Relaxed structures: Fm-3m BaO(100) on P-4m2 AlInP2(100) [zincblende (110)]

3 cells of BaO(100) on 2 of AlInP2(100), with [011] along [010]; the film is strained by +2.5% and −2.8% in the plane and +0.2% along its normal. The learned potential PET-MAD placed the film on the substrate, for up to three pairs of terminations. DFT then relaxed up to 6 Å on each side of the interface, with the rest of the substrate held and the rest of the film rigid, and the same atoms of each slab alone.

The strained slab of Fm-3m BaO(100) alone (21 Ba and 21 O atoms), relaxed in r2SCAN+rVV10:
42
Lattice="3.9996 0 0 0 11.3759 0 0 0 30.24" pbc="T T F"
Ba 3.998 0.921 6.855
Ba 3.999 4.713 6.857
Ba 0.001 8.504 6.855
O 1.995 2.817 6.994
O 1.995 6.61 6.994
O 1.995 10.401 6.994
O 3.998 0.923 9.502
O 3.998 4.715 9.502
O 3.998 8.507 9.502
Ba 1.999 2.815 9.584
Ba 2 6.609 9.585
Ba 1.999 10.4 9.583
Ba 0 0.922 12.36
O 2 2.818 12.36
Ba 0 4.714 12.36
O 2 6.61 12.36
Ba 0 8.506 12.36
O 2 10.402 12.36
O 0 0.922 15.125
Ba 2 2.818 15.125
O 0 4.714 15.125
Ba 2 6.61 15.125
O 0 8.506 15.125
Ba 2 10.402 15.125
Ba 0 0.922 17.889
O 2 2.818 17.889
Ba 0 4.714 17.889
O 2 6.61 17.889
Ba 0 8.506 17.889
O 2 10.402 17.889
O 3.992 0.929 20.73
Ba 2.002 2.823 20.669
O 3.992 4.721 20.73
Ba 2.002 6.615 20.669
O 3.992 8.513 20.73
Ba 2.002 10.407 20.669
O 1.995 2.812 23.258
O 1.995 6.604 23.258
O 1.995 10.396 23.258
Ba 3.999 0.922 23.399
Ba 3.999 4.714 23.399
Ba 3.999 8.506 23.399

The interface (10 Al, 21 Ba, 10 In, 21 O and 20 P atoms), relaxed in r2SCAN+rVV10:
82
Lattice="3.9996 0 0 0 11.3759 0 0 0 51.2" pbc="T T F"
P 3.997 1.447 6.708
P 3.997 7.135 6.708
Al 1.998 2.474 7.382
Al 1.998 8.162 7.382
In 0.002 0.021 8.832
In 0.002 5.709 8.832
P 2 4.163 9
P 2 9.851 9
P 0.001 1.526 10.919
P 0.001 7.214 10.919
Al 2.001 2.829 10.977
Al 2.001 8.517 10.977
In 0 0 12.949
P 2 4.138 12.949
In 0 5.688 12.949
P 2 9.826 12.949
P 0 1.55 14.948
Al 2 2.844 14.948
P 0 7.238 14.948
Al 2 8.532 14.948
In 0 0 16.948
P 2 4.138 16.948
In 0 5.688 16.948
P 2 9.826 16.948
P 0 1.55 18.948
Al 2 2.844 18.948
P 0 7.238 18.948
Al 2 8.532 18.948
In 0 5.621 20.88
P 2 9.912 20.871
In 0 0.084 21.049
P 2 4.066 20.981
P 0 7.316 22.786
Al 2 8.615 22.83
Al 2 2.784 23.03
P 0 1.483 23.211
In 3.999 5.468 24.389
P 2 9.596 24.895
P 1.999 4.145 24.994
In 0.001 11.082 25.205
O 0.001 0.211 27.294
Ba 2.009 2.124 27.698
Ba 2.022 5.775 27.955
Ba 2.013 9.438 27.968
O 0.003 3.897 28.195
O 0.006 7.708 28.215
O 2.011 1.871 30.582
Ba 0.011 0.093 30.685
Ba 0.017 3.84 30.69
O 2.014 5.762 30.689
O 2.012 9.635 30.689
Ba 0.017 7.622 30.755
O 0.013 0.072 33.467
Ba 2.013 1.968 33.467
O 0.013 3.864 33.467
Ba 2.013 5.76 33.467
O 0.013 7.656 33.467
Ba 2.013 9.552 33.467
Ba 0.013 0.072 36.231
O 2.013 1.968 36.231
Ba 0.013 3.864 36.231
O 2.013 5.76 36.231
Ba 0.013 7.656 36.231
O 2.013 9.552 36.231
O 0.013 0.072 38.996
Ba 2.013 1.968 38.996
O 0.013 3.864 38.996
Ba 2.013 5.76 38.996
O 0.013 7.656 38.996
Ba 2.013 9.552 38.996
Ba 0.015 0.077 41.776
O 2.006 1.974 41.837
Ba 0.015 3.869 41.776
O 2.006 5.767 41.837
Ba 0.015 7.661 41.776
O 2.006 9.559 41.837
O 0.009 0.066 44.365
O 0.009 3.857 44.365
O 0.009 7.649 44.365
Ba 2.012 1.968 44.505
Ba 2.012 5.76 44.505
Ba 2.012 9.552 44.505
